Relaxed structures from a DFT study of HCl adsorbed on hydroxylated monoclinic ZrO2(001), with 7.5 bridging OH per nm²

They can include metastable forms and reference structures, such as a clean host or a free molecule. Learned potentials proposed many of the starting structures, and made any amorphous part.

A slab (ClH17O72Zr32), relaxed in r2SCAN+rVV10 with the first 36 atoms held:
122
Lattice="10.2553 0 0 0 10.4642 0 0 0 29" pbc="T T F"
H 3.344 1.965 5.001
H 8.471 1.965 5.001
H 3.344 7.197 5
H 8.47 7.197 5.002
O 3.894 1.322 5.456
O 9.021 1.323 5.457
O 3.893 6.554 5.456
O 9.021 6.554 5.457
H 0.603 0.282 5.557
H 5.73 0.278 5.562
H 0.602 5.511 5.561
H 5.73 5.51 5.561
O 4.349 3.903 5.783
O 9.478 3.904 5.783
O 4.349 9.136 5.783
O 9.477 9.136 5.783
O 1.222 0.825 6.076
O 6.349 0.824 6.078
O 1.222 6.057 6.077
O 6.349 6.056 6.077
Zr 3.026 5.014 6.702
Zr 8.153 5.014 6.702
Zr 3.026 10.246 6.702
Zr 8.154 10.246 6.702
Zr 5.121 2.435 6.93
Zr 10.249 2.435 6.93
Zr 5.122 7.667 6.93
Zr 10.249 7.667 6.93
O 1.74 3.493 7.247
O 6.868 3.492 7.246
O 1.74 8.725 7.247
O 6.868 8.724 7.247
O 3.649 1.244 8.036
O 8.777 1.244 8.037
O 3.649 6.476 8.036
O 8.777 6.476 8.037
O 4.069 3.922 8.333
O 9.196 3.923 8.336
O 4.065 9.157 8.345
O 9.202 9.157 8.337
O 0.867 1.635 8.844
O 5.984 1.64 8.846
O 0.861 6.871 8.84
O 5.992 6.871 8.839
Zr 2.5 2.8 9.242
Zr 7.624 2.797 9.235
Zr 2.489 8.039 9.244
Zr 7.627 8.033 9.238
Zr 4.755 0.224 9.681
Zr 9.899 0.219 9.68
Zr 4.762 5.454 9.668
Zr 9.88 5.457 9.67
O 1.306 4.277 9.988
O 6.439 4.279 9.986
O 1.32 9.516 10.014
O 6.441 9.521 9.979
O 8.322 1.335 10.627
O 3.185 6.571 10.624
O 8.316 6.57 10.624
O 3.177 1.338 10.662
O 3.659 3.876 10.906
O 8.778 3.88 10.918
O 3.659 9.118 10.941
O 8.795 9.11 10.915
O 0.413 6.172 11.542
O 0.413 0.932 11.575
O 5.529 0.925 11.559
O 5.525 6.156 11.552
Zr 2.104 5.014 11.844
Zr 7.207 4.984 11.874
Zr 2.109 10.234 11.919
Zr 7.217 10.211 11.868
Zr 4.345 2.411 12.326
Zr 9.442 2.406 12.299
Zr 4.351 7.657 12.315
Zr 9.49 7.653 12.305
O 6.028 8.75 12.648
O 0.839 3.594 12.685
O 5.98 3.567 12.69
O 0.913 8.773 12.687
O 7.872 1.278 13.214
O 2.77 6.54 13.22
O 7.915 6.508 13.208
O 2.745 1.31 13.334
O 3.187 4.005 13.457
O 8.321 3.957 13.51
O 8.353 9.192 13.483
O 3.261 9.243 13.558
O 5.077 1.748 14.273
O 10.19 1.761 14.273
O 5.096 6.951 14.296
O 10.225 6.974 14.304
Zr 1.644 2.857 14.525
Zr 6.844 2.772 14.641
Zr 1.74 7.995 14.611
Zr 6.869 7.976 14.575
Zr 8.919 0.204 14.843
Zr 3.816 5.43 14.845
Zr 8.938 5.441 14.851
Zr 3.868 0.242 14.978
O 5.673 9.617 15.28
O 5.636 4.416 15.437
O 0.532 4.459 15.431
O 0.462 9.603 15.388
O 7.673 1.363 15.786
H 1.165 5.085 15.847
O 2.453 6.48 15.783
O 7.622 6.547 15.779
H 1.074 10.224 15.832
O 2.12 1.226 15.851
O 3.005 3.749 15.983
H 6.25 4.959 15.963
H 6.15 10.052 16.009
O 8.094 3.914 16.092
O 2.934 9.097 16.076
O 8.044 9.123 16.068
H 3.636 3.185 16.459
H 8.577 3.256 16.597
H 8.578 8.494 16.559
H 2.403 1.401 16.762
H 3.288 8.612 16.823
Cl 4.616 1.167 17.298

A slab (ClH17O72Zr32), relaxed in r2SCAN+rVV10 with the first 36 atoms held:
122
Lattice="10.2553 0 0 0 10.4642 0 0 0 29" pbc="T T F"
H 3.344 1.965 5.001
H 8.471 1.965 5.001
H 3.344 7.197 5
H 8.47 7.197 5.002
O 3.894 1.322 5.456
O 9.021 1.323 5.457
O 3.893 6.554 5.456
O 9.021 6.554 5.457
H 0.603 0.282 5.557
H 5.73 0.278 5.562
H 0.602 5.511 5.561
H 5.73 5.51 5.561
O 4.349 3.903 5.783
O 9.478 3.904 5.783
O 4.349 9.136 5.783
O 9.477 9.136 5.783
O 1.222 0.825 6.076
O 6.349 0.824 6.078
O 1.222 6.057 6.077
O 6.349 6.056 6.077
Zr 3.026 5.014 6.702
Zr 8.153 5.014 6.702
Zr 3.026 10.246 6.702
Zr 8.154 10.246 6.702
Zr 5.121 2.435 6.93
Zr 10.249 2.435 6.93
Zr 5.122 7.667 6.93
Zr 10.249 7.667 6.93
O 1.74 3.493 7.247
O 6.868 3.492 7.246
O 1.74 8.725 7.247
O 6.868 8.724 7.247
O 3.649 1.244 8.036
O 8.777 1.244 8.037
O 3.649 6.476 8.036
O 8.777 6.476 8.037
O 4.068 3.923 8.336
O 9.197 3.922 8.333
O 4.074 9.157 8.337
O 9.193 9.157 8.345
O 0.858 1.639 8.845
O 5.994 1.635 8.844
O 0.864 6.871 8.839
O 5.989 6.871 8.84
Zr 2.496 2.797 9.234
Zr 7.627 2.801 9.242
Zr 2.499 8.033 9.237
Zr 7.617 8.039 9.244
Zr 4.772 0.219 9.679
Zr 9.883 0.225 9.681
Zr 4.752 5.457 9.67
Zr 9.889 5.455 9.668
O 1.31 4.279 9.987
O 6.434 4.278 9.988
O 1.313 9.521 9.979
O 6.447 9.517 10.014
O 3.194 1.335 10.627
O 3.188 6.57 10.624
O 8.313 6.571 10.624
O 8.305 1.338 10.663
O 3.65 3.88 10.918
O 8.786 3.876 10.906
O 3.667 9.111 10.914
O 8.786 9.118 10.941
O 5.541 6.172 11.542
O 0.402 0.926 11.559
O 5.54 0.933 11.574
O 0.397 6.157 11.552
Zr 7.232 5.015 11.844
Zr 2.079 4.984 11.873
Zr 2.089 10.211 11.867
Zr 7.236 10.234 11.919
Zr 4.314 2.406 12.298
Zr 9.472 2.412 12.326
Zr 4.362 7.654 12.305
Zr 9.479 7.657 12.315
O 0.899 8.751 12.648
O 0.852 3.567 12.69
O 5.966 3.594 12.684
O 6.04 8.774 12.687
O 2.744 1.278 13.214
O 2.787 6.509 13.208
O 7.897 6.541 13.22
O 7.873 1.311 13.334
O 3.194 3.958 13.51
O 8.314 4.006 13.457
O 3.225 9.192 13.483
O 8.388 9.244 13.557
O 10.205 1.748 14.273
O 5.062 1.762 14.273
O 5.097 6.974 14.304
O 10.223 6.951 14.296
Zr 6.771 2.857 14.525
Zr 1.717 2.773 14.641
Zr 1.741 7.977 14.575
Zr 6.868 7.995 14.61
Zr 3.791 0.204 14.842
Zr 8.944 5.431 14.845
Zr 3.81 5.442 14.851
Zr 8.996 0.242 14.977
O 0.546 9.618 15.28
O 0.508 4.416 15.438
O 5.66 4.46 15.43
O 5.589 9.604 15.388
O 2.546 1.364 15.786
H 6.293 5.086 15.846
O 2.494 6.548 15.779
O 7.579 6.48 15.783
H 6.201 10.226 15.83
O 7.247 1.227 15.85
O 8.132 3.749 15.982
H 1.123 4.96 15.963
H 1.022 10.053 16.009
O 2.966 3.914 16.091
O 2.916 9.124 16.068
O 8.063 9.096 16.074
H 8.762 3.185 16.46
H 3.45 3.256 16.597
H 3.452 8.495 16.558
H 7.53 1.403 16.761
H 8.409 8.618 16.829
Cl 9.742 1.168 17.297

A slab (ClH17O72Zr32), relaxed in r2SCAN+rVV10 with the first 36 atoms held:
122
Lattice="10.2553 0 0 0 10.4642 0 0 0 29" pbc="T T F"
H 3.344 1.965 5.001
H 8.471 1.965 5.001
H 3.344 7.197 5
H 8.47 7.197 5.002
O 3.894 1.322 5.456
O 9.021 1.323 5.457
O 3.893 6.554 5.456
O 9.021 6.554 5.457
H 0.603 0.282 5.557
H 5.73 0.278 5.562
H 0.602 5.511 5.561
H 5.73 5.51 5.561
O 4.349 3.903 5.783
O 9.478 3.904 5.783
O 4.349 9.136 5.783
O 9.477 9.136 5.783
O 1.222 0.825 6.076
O 6.349 0.824 6.078
O 1.222 6.057 6.077
O 6.349 6.056 6.077
Zr 3.026 5.014 6.702
Zr 8.153 5.014 6.702
Zr 3.026 10.246 6.702
Zr 8.154 10.246 6.702
Zr 5.121 2.435 6.93
Zr 10.249 2.435 6.93
Zr 5.122 7.667 6.93
Zr 10.249 7.667 6.93
O 1.74 3.493 7.247
O 6.868 3.492 7.246
O 1.74 8.725 7.247
O 6.868 8.724 7.247
O 3.649 1.244 8.036
O 8.777 1.244 8.037
O 3.649 6.476 8.036
O 8.777 6.476 8.037
O 4.07 3.925 8.338
O 9.194 3.924 8.344
O 4.069 9.156 8.339
O 9.197 9.157 8.338
O 0.863 1.637 8.841
O 5.989 1.639 8.845
O 0.861 6.87 8.845
O 5.99 6.869 8.842
Zr 2.497 2.8 9.239
Zr 7.622 2.8 9.244
Zr 2.496 8.031 9.24
Zr 7.624 8.033 9.24
Zr 4.757 0.223 9.675
Zr 9.887 0.225 9.674
Zr 4.762 5.455 9.676
Zr 9.886 5.457 9.677
O 1.313 4.284 9.991
O 6.442 4.281 10.001
O 1.309 9.51 9.996
O 6.438 9.514 9.995
O 3.189 1.339 10.625
O 8.314 1.338 10.632
O 3.19 6.568 10.63
O 8.316 6.571 10.624
O 3.664 3.879 10.921
O 8.785 3.881 10.942
O 3.655 9.111 10.923
O 8.787 9.114 10.919
O 0.404 0.931 11.559
O 5.531 0.931 11.565
O 0.403 6.162 11.568
O 5.536 6.161 11.565
Zr 2.088 4.987 11.877
Zr 7.226 4.996 11.888
Zr 2.092 10.224 11.876
Zr 7.217 10.226 11.877
Zr 4.357 2.429 12.308
Zr 9.47 2.413 12.321
Zr 4.335 7.645 12.313
Zr 9.481 7.665 12.306
O 0.879 3.541 12.673
O 6.02 3.554 12.696
O 0.873 8.8 12.697
O 5.991 8.791 12.686
O 2.789 1.29 13.216
O 7.885 1.296 13.232
O 2.748 6.522 13.226
O 7.915 6.532 13.213
O 3.218 3.974 13.498
O 3.211 9.207 13.512
O 8.333 9.216 13.496
O 8.351 3.983 13.562
O 10.22 1.728 14.305
O 5.091 1.771 14.338
O 5.062 6.987 14.303
O 10.194 7.02 14.339
Zr 1.731 2.763 14.589
Zr 6.832 2.8 14.639
Zr 1.719 8.024 14.633
Zr 6.829 8.007 14.59
Zr 3.814 0.216 14.859
Zr 8.93 0.213 14.86
Zr 3.785 5.453 14.864
Zr 8.948 5.486 14.876
O 0.516 4.383 15.348
O 5.628 4.442 15.43
O 0.502 9.663 15.444
O 5.638 9.65 15.427
O 7.481 6.489 15.737
O 2.482 1.315 15.781
O 7.646 1.364 15.803
H 6.253 5.104 15.802
O 2.497 6.587 15.8
H 1.123 10.238 15.929
H 1.046 4.84 16.022
H 6.247 10.165 15.983
O 2.931 3.893 16.08
O 2.957 9.148 16.097
O 8.075 9.094 16.064
O 8.11 3.93 16.205
H 8.678 3.187 16.446
H 3.453 3.26 16.579
H 3.486 8.487 16.551
H 8.582 8.483 16.605
H 8.688 4.979 17.463
Cl 9.582 5.846 17.94

A slab (ClH17O72Zr32), relaxed in r2SCAN+rVV10 with the first 36 atoms held:
122
Lattice="10.2553 0 0 0 10.4642 0 0 0 29" pbc="T T F"
H 3.344 1.965 5.001
H 8.471 1.965 5.001
H 3.344 7.197 5
H 8.47 7.197 5.002
O 3.894 1.322 5.456
O 9.021 1.323 5.457
O 3.893 6.554 5.456
O 9.021 6.554 5.457
H 0.603 0.282 5.557
H 5.73 0.278 5.562
H 0.602 5.511 5.561
H 5.73 5.51 5.561
O 4.349 3.903 5.783
O 9.478 3.904 5.783
O 4.349 9.136 5.783
O 9.477 9.136 5.783
O 1.222 0.825 6.076
O 6.349 0.824 6.078
O 1.222 6.057 6.077
O 6.349 6.056 6.077
Zr 3.026 5.014 6.702
Zr 8.153 5.014 6.702
Zr 3.026 10.246 6.702
Zr 8.154 10.246 6.702
Zr 5.121 2.435 6.93
Zr 10.249 2.435 6.93
Zr 5.122 7.667 6.93
Zr 10.249 7.667 6.93
O 1.74 3.493 7.247
O 6.868 3.492 7.246
O 1.74 8.725 7.247
O 6.868 8.724 7.247
O 3.649 1.244 8.036
O 8.777 1.244 8.037
O 3.649 6.476 8.036
O 8.777 6.476 8.037
O 4.065 3.925 8.345
O 9.201 3.925 8.336
O 4.069 9.154 8.333
O 9.196 9.156 8.336
O 0.861 1.639 8.84
O 5.99 1.64 8.841
O 0.866 6.867 8.844
O 5.984 6.873 8.848
Zr 2.49 2.807 9.244
Zr 7.626 2.801 9.237
Zr 2.5 8.032 9.242
Zr 7.624 8.029 9.235
Zr 4.762 0.222 9.668
Zr 9.88 0.225 9.67
Zr 4.755 5.456 9.682
Zr 9.899 5.451 9.68
O 1.319 4.284 10.014
O 6.442 4.292 9.978
O 1.307 9.51 9.988
O 6.439 9.512 9.985
O 3.185 1.339 10.624
O 8.316 1.338 10.624
O 8.321 6.567 10.628
O 3.177 6.571 10.662
O 3.658 3.885 10.94
O 8.795 3.878 10.914
O 3.659 9.108 10.906
O 8.778 9.11 10.918
O 0.412 0.938 11.543
O 5.523 0.92 11.553
O 0.412 6.163 11.574
O 5.525 6.154 11.565
Zr 2.103 10.247 11.844
Zr 2.109 5.001 11.919
Zr 7.216 4.978 11.869
Zr 7.208 10.216 11.872
Zr 4.351 2.423 12.314
Zr 9.489 2.422 12.304
Zr 4.345 7.647 12.327
Zr 9.441 7.636 12.299
O 6.032 3.509 12.64
O 0.914 3.54 12.687
O 0.841 8.821 12.682
O 5.983 8.797 12.688
O 2.768 1.31 13.22
O 7.914 1.276 13.208
O 7.869 6.51 13.216
O 2.747 6.542 13.332
O 8.354 3.959 13.482
O 3.186 9.241 13.458
O 8.323 9.189 13.509
O 3.262 4.011 13.556
O 5.092 1.72 14.298
O 10.22 1.745 14.305
O 5.07 6.999 14.283
O 10.191 6.988 14.273
Zr 1.642 8.088 14.524
Zr 6.868 2.742 14.573
Zr 1.739 2.759 14.609
Zr 6.846 8.008 14.642
Zr 8.915 5.434 14.845
Zr 3.811 0.2 14.85
Zr 8.938 0.209 14.851
Zr 3.876 5.474 14.968
O 5.702 4.414 15.243
O 0.463 4.371 15.396
O 0.532 9.69 15.427
O 5.635 9.651 15.441
O 2.421 1.226 15.777
O 7.619 1.312 15.778
H 1.083 5.016 15.794
O 2.118 6.455 15.847
O 7.673 6.598 15.789
H 1.168 10.327 15.826
O 2.976 3.841 16.038
H 6.167 4.839 15.984
O 3.006 8.974 15.983
H 6.251 10.205 15.953
O 8.045 3.886 16.068
O 8.096 9.146 16.092
H 3.639 8.41 16.456
H 8.583 3.258 16.557
H 8.581 8.485 16.591
H 2.402 6.638 16.756
H 3.115 3.554 16.942
Cl 4.595 6.354 17.31

A slab (ClH17O72Zr32), relaxed in r2SCAN+rVV10 with the first 36 atoms held:
122
Lattice="10.2553 0 0 0 10.4642 0 0 0 29" pbc="T T F"
H 3.344 1.965 5.001
H 8.471 1.965 5.001
H 3.344 7.197 5
H 8.47 7.197 5.002
O 3.894 1.322 5.456
O 9.021 1.323 5.457
O 3.893 6.554 5.456
O 9.021 6.554 5.457
H 0.603 0.282 5.557
H 5.73 0.278 5.562
H 0.602 5.511 5.561
H 5.73 5.51 5.561
O 4.349 3.903 5.783
O 9.478 3.904 5.783
O 4.349 9.136 5.783
O 9.477 9.136 5.783
O 1.222 0.825 6.076
O 6.349 0.824 6.078
O 1.222 6.057 6.077
O 6.349 6.056 6.077
Zr 3.026 5.014 6.702
Zr 8.153 5.014 6.702
Zr 3.026 10.246 6.702
Zr 8.154 10.246 6.702
Zr 5.121 2.435 6.93
Zr 10.249 2.435 6.93
Zr 5.122 7.667 6.93
Zr 10.249 7.667 6.93
O 1.74 3.493 7.247
O 6.868 3.492 7.246
O 1.74 8.725 7.247
O 6.868 8.724 7.247
O 3.649 1.244 8.036
O 8.777 1.244 8.037
O 3.649 6.476 8.036
O 8.777 6.476 8.037
O 4.069 3.923 8.334
O 9.196 3.923 8.335
O 4.067 9.155 8.344
O 9.199 9.158 8.342
O 5.992 1.632 8.836
O 0.861 6.873 8.844
O 5.994 6.865 8.831
O 0.861 1.639 8.852
Zr 2.498 2.801 9.239
Zr 7.624 2.796 9.237
Zr 2.491 8.039 9.249
Zr 7.623 8.033 9.238
Zr 4.759 0.225 9.674
Zr 9.897 0.22 9.69
Zr 4.753 5.461 9.67
Zr 9.887 5.451 9.666
O 1.309 4.277 9.991
O 6.428 4.271 9.993
O 1.32 9.52 10.01
O 6.438 9.513 9.994
O 3.186 1.336 10.637
O 8.316 1.337 10.644
O 3.182 6.572 10.631
O 8.32 6.567 10.616
O 3.655 3.88 10.912
O 8.779 3.877 10.912
O 3.666 9.12 10.942
O 8.787 9.111 10.927
O 5.547 0.949 11.541
O 5.541 6.187 11.53
O 0.397 0.916 11.597
O 0.405 6.156 11.554
Zr 7.219 5.012 11.849
Zr 2.091 4.989 11.871
Zr 2.119 10.234 11.92
Zr 7.21 10.223 11.875
Zr 4.327 2.406 12.308
Zr 9.452 2.414 12.317
Zr 4.345 7.656 12.323
Zr 9.507 7.655 12.301
O 0.838 3.562 12.687
O 5.965 3.608 12.711
O 0.914 8.773 12.682
O 6.024 8.775 12.68
O 2.772 1.32 13.245
O 2.765 6.535 13.223
O 7.927 6.525 13.2
O 7.853 1.285 13.274
O 3.185 3.986 13.478
O 8.309 3.987 13.477
O 8.371 9.201 13.504
O 3.249 9.241 13.565
O 5.099 1.745 14.256
O 10.122 1.779 14.334
O 5.117 6.902 14.261
O 10.228 6.995 14.316
Zr 1.679 2.775 14.603
Zr 6.785 2.855 14.554
Zr 1.757 8.014 14.619
Zr 6.853 7.965 14.578
Zr 8.951 0.16 14.838
Zr 8.961 5.451 14.835
Zr 3.799 5.42 14.851
Zr 3.809 0.278 15.029
O 0.513 4.438 15.446
O 5.643 4.438 15.438
O 5.587 9.466 15.356
O 0.484 9.676 15.358
O 2.218 1.232 15.735
H 1.114 10.348 15.73
O 2.481 6.517 15.789
O 7.64 6.546 15.779
O 7.605 1.339 15.892
H 1.145 5.021 15.909
H 6.265 4.993 15.942
O 3.001 3.793 16.023
O 8.084 3.876 16.022
O 2.884 9.108 16.122
O 8.045 9.155 16.103
H 5.935 9.755 16.212
H 8.607 3.258 16.536
H 6.96 1.091 16.586
H 3.51 3.188 16.581
H 8.565 8.516 16.6
H 3.377 8.511 16.689
Cl 4.896 1.14 17.291

A slab (ClH17O72Zr32), relaxed in r2SCAN+rVV10 with the first 36 atoms held:
122
Lattice="10.2553 0 0 0 10.4642 0 0 0 29" pbc="T T F"
H 3.344 1.965 5.001
H 8.471 1.965 5.001
H 3.344 7.197 5
H 8.47 7.197 5.002
O 3.894 1.322 5.456
O 9.021 1.323 5.457
O 3.893 6.554 5.456
O 9.021 6.554 5.457
H 0.603 0.282 5.557
H 5.73 0.278 5.562
H 0.602 5.511 5.561
H 5.73 5.51 5.561
O 4.349 3.903 5.783
O 9.478 3.904 5.783
O 4.349 9.136 5.783
O 9.477 9.136 5.783
O 1.222 0.825 6.076
O 6.349 0.824 6.078
O 1.222 6.057 6.077
O 6.349 6.056 6.077
Zr 3.026 5.014 6.702
Zr 8.153 5.014 6.702
Zr 3.026 10.246 6.702
Zr 8.154 10.246 6.702
Zr 5.121 2.435 6.93
Zr 10.249 2.435 6.93
Zr 5.122 7.667 6.93
Zr 10.249 7.667 6.93
O 1.74 3.493 7.247
O 6.868 3.492 7.246
O 1.74 8.725 7.247
O 6.868 8.724 7.247
O 3.649 1.244 8.036
O 8.777 1.244 8.037
O 3.649 6.476 8.036
O 8.777 6.476 8.037
O 4.069 3.922 8.333
O 9.196 3.924 8.336
O 4.065 9.157 8.345
O 9.201 9.157 8.337
O 0.866 1.635 8.844
O 5.984 1.64 8.847
O 0.861 6.871 8.84
O 5.991 6.871 8.839
Zr 2.499 2.801 9.242
Zr 7.623 2.797 9.235
Zr 2.489 8.039 9.244
Zr 7.626 8.033 9.238
Zr 4.755 0.225 9.682
Zr 9.899 0.219 9.68
Zr 4.761 5.455 9.668
Zr 9.879 5.457 9.67
O 1.306 4.277 9.988
O 6.438 4.28 9.986
O 1.319 9.516 10.014
O 6.441 9.522 9.979
O 8.321 1.335 10.628
O 3.185 6.571 10.624
O 8.315 6.57 10.624
O 3.177 1.338 10.662
O 3.658 3.876 10.906
O 8.777 3.879 10.918
O 3.658 9.118 10.941
O 8.795 9.11 10.915
O 0.412 6.172 11.543
O 0.412 0.932 11.575
O 5.528 0.924 11.562
O 5.524 6.156 11.553
Zr 2.103 5.015 11.845
Zr 7.207 4.984 11.873
Zr 2.108 10.234 11.92
Zr 7.216 10.211 11.868
Zr 4.344 2.412 12.327
Zr 9.441 2.406 12.299
Zr 4.35 7.657 12.315
Zr 9.489 7.654 12.305
O 6.028 8.749 12.647
O 0.839 3.593 12.685
O 5.98 3.566 12.69
O 0.913 8.773 12.688
O 7.87 1.278 13.215
O 2.769 6.541 13.221
O 7.914 6.509 13.208
O 2.745 1.31 13.334
O 3.186 4.007 13.458
O 8.321 3.958 13.51
O 8.352 9.192 13.483
O 3.26 9.244 13.558
O 5.074 1.753 14.277
O 10.189 1.761 14.274
O 5.094 6.952 14.297
O 10.223 6.975 14.305
Zr 1.643 2.857 14.525
Zr 6.844 2.774 14.642
Zr 1.739 7.994 14.611
Zr 6.868 7.976 14.575
Zr 8.917 0.204 14.844
Zr 3.814 5.431 14.847
Zr 8.937 5.441 14.851
Zr 3.87 0.242 14.976
O 5.68 9.623 15.273
O 5.635 4.418 15.439
O 0.531 4.459 15.43
O 0.461 9.603 15.391
O 2.12 1.227 15.85
O 7.671 1.363 15.787
H 1.165 5.086 15.843
O 2.444 6.476 15.783
O 7.62 6.545 15.779
H 1.075 10.23 15.824
O 3.003 3.75 15.984
H 6.251 4.965 15.959
H 6.156 10.059 16.001
O 8.094 3.913 16.092
O 2.942 9.092 16.068
O 8.044 9.121 16.068
H 3.633 3.185 16.459
H 8.581 3.255 16.593
H 8.581 8.493 16.558
H 2.401 1.402 16.762
H 3.251 8.643 16.856
Cl 4.611 1.155 17.303

A slab (ClH17O72Zr32), relaxed in r2SCAN+rVV10 with the first 36 atoms held:
122
Lattice="10.2553 0 0 0 10.4642 0 0 0 29" pbc="T T F"
H 3.344 1.965 5.001
H 8.471 1.965 5.001
H 3.344 7.197 5
H 8.47 7.197 5.002
O 3.894 1.322 5.456
O 9.021 1.323 5.457
O 3.893 6.554 5.456
O 9.021 6.554 5.457
H 0.603 0.282 5.557
H 5.73 0.278 5.562
H 0.602 5.511 5.561
H 5.73 5.51 5.561
O 4.349 3.903 5.783
O 9.478 3.904 5.783
O 4.349 9.136 5.783
O 9.477 9.136 5.783
O 1.222 0.825 6.076
O 6.349 0.824 6.078
O 1.222 6.057 6.077
O 6.349 6.056 6.077
Zr 3.026 5.014 6.702
Zr 8.153 5.014 6.702
Zr 3.026 10.246 6.702
Zr 8.154 10.246 6.702
Zr 5.121 2.435 6.93
Zr 10.249 2.435 6.93
Zr 5.122 7.667 6.93
Zr 10.249 7.667 6.93
O 1.74 3.493 7.247
O 6.868 3.492 7.246
O 1.74 8.725 7.247
O 6.868 8.724 7.247
O 3.649 1.244 8.036
O 8.777 1.244 8.037
O 3.649 6.476 8.036
O 8.777 6.476 8.037
O 4.069 3.925 8.338
O 9.195 3.924 8.339
O 4.069 9.156 8.341
O 9.197 9.157 8.338
O 0.86 1.641 8.845
O 5.989 1.637 8.844
O 0.86 6.873 8.847
O 5.99 6.868 8.841
Zr 2.497 2.8 9.24
Zr 7.623 2.799 9.241
Zr 2.496 8.033 9.242
Zr 7.624 8.032 9.239
Zr 4.758 0.224 9.677
Zr 9.888 0.224 9.675
Zr 4.759 5.457 9.675
Zr 9.886 5.454 9.675
O 1.313 4.282 9.994
O 6.438 4.279 9.997
O 1.319 9.523 9.989
O 6.437 9.511 9.997
O 3.188 1.338 10.628
O 8.317 1.337 10.629
O 3.188 6.569 10.628
O 8.315 6.57 10.627
O 3.66 3.88 10.922
O 8.786 3.879 10.924
O 3.661 9.113 10.933
O 8.788 9.111 10.92
O 0.402 0.922 11.572
O 5.533 0.934 11.564
O 0.398 6.151 11.567
O 5.535 6.167 11.562
Zr 2.092 4.993 11.877
Zr 7.22 4.992 11.879
Zr 2.093 10.222 11.881
Zr 7.22 10.224 11.877
Zr 4.349 2.426 12.311
Zr 9.474 2.423 12.314
Zr 4.352 7.654 12.318
Zr 9.474 7.654 12.306
O 0.877 3.554 12.688
O 5.998 3.566 12.695
O 0.897 8.759 12.659
O 6.001 8.796 12.696
O 2.773 1.294 13.221
O 7.893 1.297 13.224
O 2.771 6.525 13.224
O 7.899 6.528 13.224
O 3.212 3.98 13.505
O 8.34 3.982 13.508
O 3.218 9.207 13.534
O 8.345 9.214 13.5
O 5.077 1.764 14.328
O 10.198 1.776 14.327
O 5.088 6.987 14.323
O 10.209 6.999 14.325
Zr 1.716 2.782 14.61
Zr 6.848 2.788 14.622
Zr 1.71 8.008 14.607
Zr 6.858 8.01 14.615
Zr 3.814 0.232 14.859
Zr 8.925 0.229 14.858
Zr 3.81 5.45 14.861
Zr 8.934 5.452 14.865
O 0.539 9.696 15.331
O 0.511 4.429 15.421
O 5.633 4.426 15.438
O 5.628 9.641 15.435
O 2.455 1.302 15.781
O 7.594 1.333 15.789
O 2.501 6.579 15.788
O 7.6 6.552 15.788
H 1.121 10.332 15.793
H 6.25 4.987 15.943
H 1.119 4.96 15.964
H 6.24 10.186 15.963
O 2.945 3.892 16.076
O 8.085 3.903 16.087
O 8.096 9.133 16.071
O 2.96 9.139 16.155
H 3.556 8.454 16.482
H 3.445 3.272 16.613
H 8.605 3.261 16.577
H 8.598 8.546 16.643
H 2.056 9.483 17.533
Cl 1.244 9.713 18.558
